Relaxed structures from a DFT study of gaseous GeCpMe3; name: (cyclopentadienyl)trimethylgermane

They can include metastable forms and fragments. An ion may have rearranged or come apart. Learned potentials proposed many of the starting structures.

The neutral form of GeCpMe3 (8 C, 1 Ge and 14 H atoms, singlet), relaxed in ωB97X-D3(BJ):
23
pbc="F F F"
Ge -0.18 0.665 0.57
C 1.17 -1.689 -0.15
C 1.252 -1.918 -1.487
C -0.075 -1.77 -2.076
C -0.96 -1.451 -1.094
C -0.223 -1.295 0.187
H 1.99 -1.729 0.57
H 2.159 -2.167 -2.043
H -0.307 -1.892 -3.136
H -2.032 -1.278 -1.214
H -0.67 -1.757 1.081
C 0.945 0.946 2.141
H 1.989 0.673 1.926
H 0.92 2.004 2.445
H 0.593 0.337 2.988
C -2.005 1.236 0.961
H -2.023 2.303 1.233
H -2.424 0.661 1.8
H -2.654 1.094 0.083
C 0.529 1.617 -0.97
H 0.666 2.681 -0.725
H -0.159 1.537 -1.824
H 1.499 1.195 -1.267

The cation of GeCpMe3 (8 C, 1 Ge and 14 H atoms, charge +1, doublet), relaxed in ωB97X-D3(BJ):
23
pbc="F F F"
Ge -0.168 0.788 0.589
C 1.13 -1.67 -0.123
C 1.213 -1.833 -1.539
C -0.062 -1.707 -2.069
C -0.972 -1.464 -0.997
C -0.228 -1.318 0.237
H 1.96 -1.783 0.579
H 2.131 -2.024 -2.097
H -0.335 -1.777 -3.123
H -2.058 -1.384 -1.092
H -0.658 -1.621 1.2
C 0.961 0.918 2.153
H 2.001 0.641 1.927
H 0.957 1.963 2.5
H 0.586 0.287 2.971
C -2.025 1.212 0.914
H -2.091 2.262 1.238
H -2.445 0.583 1.712
H -2.632 1.099 0.004
C 0.574 1.573 -1.012
H 0.618 2.663 -0.866
H -0.052 1.376 -1.894
H 1.595 1.217 -1.209

The anion of GeCpMe3 (8 C, 1 Ge and 14 H atoms, charge -1, doublet), relaxed in ωB97X-D3(BJ):
23
pbc="F F F"
Ge 0.015 0.662 -0.984
C -1.071 -1.533 1.501
C 0.081 -1.795 2.272
C 1.092 -2.293 1.404
C 0.565 -2.339 0.101
C -0.781 -1.859 0.15
H -2.025 -1.15 1.879
H 0.184 -1.629 3.35
H 2.112 -2.566 1.696
H 1.089 -2.673 -0.799
H -1.495 -1.868 -0.678
C 1.171 1.144 0.53
H 2.232 1.073 0.241
H 0.959 2.18 0.85
H 0.986 0.452 1.364
C -1.776 1.416 -0.584
H -1.703 2.511 -0.453
H -2.163 0.968 0.343
H -2.489 1.211 -1.4
C 0.661 1.847 -2.484
H 0.658 2.902 -2.149
H 0.01 1.761 -3.369
H 1.688 1.581 -2.781

The neutral form of GeCpMe2 (7 C, 1 Ge and 11 H atoms, doublet), relaxed in ωB97X-D3(BJ):
19
pbc="F F F"
Ge -0.058 -1.404 -0.097
C 0.215 2.103 0.399
C 1.075 1.12 0.009
C 0.966 -0.016 0.959
C 0.037 0.477 2.009
C -0.429 1.702 1.644
H 0.032 3.043 -0.127
H 1.716 1.126 -0.875
H 1.896 -0.504 1.281
H -0.25 -0.096 2.892
H -1.172 2.294 2.183
C 0.945 -1.796 -1.742
H 2.005 -1.988 -1.522
H 0.874 -0.936 -2.428
H 0.526 -2.68 -2.247
C -1.841 -0.716 -0.519
H -2.523 -0.816 0.336
H -1.759 0.352 -0.777
H -2.255 -1.265 -1.377

The cation of GeCpMe2 (7 C, 1 Ge and 11 H atoms, charge +1, singlet), relaxed in ωB97X-D3(BJ):
19
pbc="F F F"
Ge -0.007 -0.673 -0.441
C 0.214 2.051 -0.016
C 1.155 0.998 -0.233
C 1.152 0.18 1.013
C 0.209 0.799 1.89
C -0.346 1.923 1.263
H -0.047 2.809 -0.757
H 1.96 1.004 -0.972
H 1.955 -0.497 1.315
H -0.058 0.42 2.879
H -1.125 2.562 1.68
C 0.818 -2.121 -1.391
H 1.913 -2.055 -1.344
H 0.495 -2.099 -2.443
H 0.491 -3.078 -0.954
C -1.918 -0.556 -0.371
H -2.301 -1.48 0.088
H -2.266 0.313 0.198
H -2.295 -0.501 -1.403

The anion of GeCpMe2 (7 C, 1 Ge and 11 H atoms, charge -1, singlet), relaxed in ωB97X-D3(BJ):
19
pbc="F F F"
Ge -0.881 0.934 -0.308
C 2.418 0.6 1.128
C 1.583 0.174 2.224
C 0.533 -0.562 1.712
C 0.632 -0.566 0.263
C 1.874 0.121 -0.048
H 3.304 1.236 1.215
H 1.734 0.435 3.276
H -0.283 -1.015 2.283
H 0.241 -1.382 -0.352
H 2.262 0.283 -1.056
C -2.433 -0.363 -0.029
H -3.33 0.057 -0.521
H -2.245 -1.362 -0.464
H -2.667 -0.486 1.042
C -0.7 0.521 -2.299
H -1.573 0.953 -2.825
H -0.677 -0.563 -2.516
H 0.207 0.983 -2.725
